Relaxed structures: R-3c Ga2O3(01-12) on Pnna SnWO4(010)

1 cell of Ga2O3(01-12) on 1 of SnWO4(010), with [2-1-10] along [001]; the film is strained by +4.6% and −0.1% in the plane and −2.0% along its normal. The learned potential PET-MAD placed the film on the substrate, for up to three pairs of terminations. DFT then relaxed up to 6 Å on each side of the interface, with the rest of the substrate held and the rest of the film rigid, and the same atoms of each slab alone.

The interface (20 Ga, 62 O, 8 Sn and 8 W atoms), relaxed in r2SCAN+rVV10:
98
Lattice="4.9797 0 0 0 5.5638 0 0 0 53.76" pbc="T T F"
Sn 3.763 3.904 6.653
O 4.376 2.086 7.501
O 0.465 4.723 7.55
O 2.319 0.748 8.634
O 2.748 3.66 8.59
W 3.699 1.724 9.166
W 1.234 4.558 9.209
O 4.814 0.427 9.744
O 0.26 3.183 9.776
O 2.979 2.248 10.837
O 1.988 5.019 10.9
Sn 1.387 1.391 12.067
Sn 3.593 4.173 12.067
O 2.982 0.553 13.284
O 1.998 3.335 13.284
O 0.001 2.081 14.427
O 4.978 4.863 14.427
W 3.735 0.894 14.984
W 1.245 3.675 14.984
O 2.489 2.081 15.542
O 2.491 4.863 15.542
O 4.487 0.553 16.685
O 0.492 3.335 16.685
Sn 1.103 1.391 17.901
Sn 3.877 4.173 17.901
O 4.487 2.229 19.117
O 0.492 5.011 19.117
O 2.489 0.701 20.26
O 2.491 3.483 20.26
W 3.735 1.888 20.818
W 1.245 4.67 20.818
O 0.001 0.701 21.375
O 4.978 3.483 21.375
O 2.982 2.229 22.518
O 1.998 5.011 22.518
Sn 1.387 1.391 23.735
Sn 3.593 4.173 23.735
O 3.01 0.54 24.885
O 1.996 3.33 24.98
O 4.735 2.354 26.087
O 0.131 5.077 26.091
W 3.71 0.986 26.593
W 1.275 3.8 26.657
O 2.222 1.911 27.151
O 2.626 4.826 27.169
O 4.471 0.77 28.262
O 0.668 3.454 28.401
Sn 1.066 1.605 29.18
O 4.581 2.092 30.73
O 3.592 4.837 30.807
Ga 2.956 1.081 30.997
Ga 0.211 4.008 31.232
O 1.779 2.841 31.749
O 1.27 5.555 31.789
Ga 2.765 4.305 32.531
Ga 0.356 1.542 32.557
O 3.573 0.831 32.897
O 4.493 3.532 32.972
O 1.099 1.713 34.296
O 2.044 4.501 34.292
Ga 2.832 0.948 34.642
Ga 0.315 3.728 34.673
O 3.796 2.471 35.399
O 4.324 5.263 35.378
Ga 0.321 1.225 36.101
Ga 2.823 4.009 36.102
O 2.058 0.453 36.448
O 1.087 3.233 36.448
O 4.546 1.386 37.853
O 3.578 4.168 37.854
Ga 2.811 0.612 38.2
Ga 0.333 3.394 38.2
O 1.837 2.139 38.929
O 1.308 4.922 38.929
Ga 0.333 0.888 39.659
Ga 2.811 3.668 39.658
O 3.577 0.113 40.005
O 4.548 2.896 40.006
O 1.088 1.047 41.412
O 2.056 3.83 41.41
Ga 2.823 0.273 41.757
Ga 0.322 3.055 41.758
O 3.798 1.802 42.487
O 4.327 4.582 42.486
Ga 0.316 0.551 43.203
Ga 2.827 3.334 43.204
O 1.102 2.564 43.593
O 2.044 5.346 43.592
O 4.516 0.694 44.905
O 3.609 3.476 44.905
Ga 0.37 2.737 45.363
Ga 2.775 5.518 45.362
O 1.82 1.464 46.172
O 1.327 4.247 46.17
Ga 0.179 0.309 46.682
Ga 2.967 3.092 46.682
O 4.519 2.134 47.084
O 3.605 4.915 47.085

The strained slab of R-3c Ga2O3(01-12) alone (20 Ga and 30 O atoms), relaxed in r2SCAN+rVV10:
50
Lattice="4.9797 0 0 0 5.5638 0 0 0 30.24" pbc="T T F"
O 4.52 2.139 6.982
O 3.611 4.921 6.982
Ga 2.971 1.176 7.379
Ga 0.18 3.958 7.38
O 1.325 0.012 7.887
O 1.826 2.793 7.887
Ga 0.374 1.525 8.69
Ga 2.776 4.307 8.691
O 3.612 0.802 9.158
O 4.518 3.584 9.158
O 1.102 1.702 10.457
O 2.047 4.484 10.457
Ga 2.83 0.943 10.856
Ga 0.319 3.724 10.857
O 3.801 2.466 11.589
O 4.328 5.247 11.589
Ga 0.323 1.214 12.284
Ga 2.826 3.998 12.285
O 2.061 0.443 12.631
O 1.089 3.223 12.631
O 4.549 1.376 14.036
O 3.58 4.157 14.038
Ga 2.814 0.601 14.383
Ga 0.336 3.383 14.383
O 1.84 2.128 15.112
O 1.311 4.912 15.112
Ga 0.336 0.878 15.842
Ga 2.813 3.658 15.842
O 3.579 0.102 16.189
O 4.551 2.886 16.189
O 1.091 1.037 17.595
O 2.059 3.819 17.594
Ga 2.826 0.263 17.94
Ga 0.324 3.045 17.941
O 3.801 1.791 18.67
O 4.329 4.572 18.67
Ga 0.319 0.541 19.386
Ga 2.83 3.324 19.387
O 1.105 2.554 19.776
O 2.046 5.336 19.775
O 4.519 0.684 21.088
O 3.612 3.466 21.088
Ga 0.372 2.727 21.546
Ga 2.778 5.508 21.545
O 1.822 1.454 22.355
O 1.329 4.237 22.354
Ga 0.182 0.299 22.865
Ga 2.969 3.081 22.865
O 4.522 2.124 23.267
O 3.608 4.905 23.269
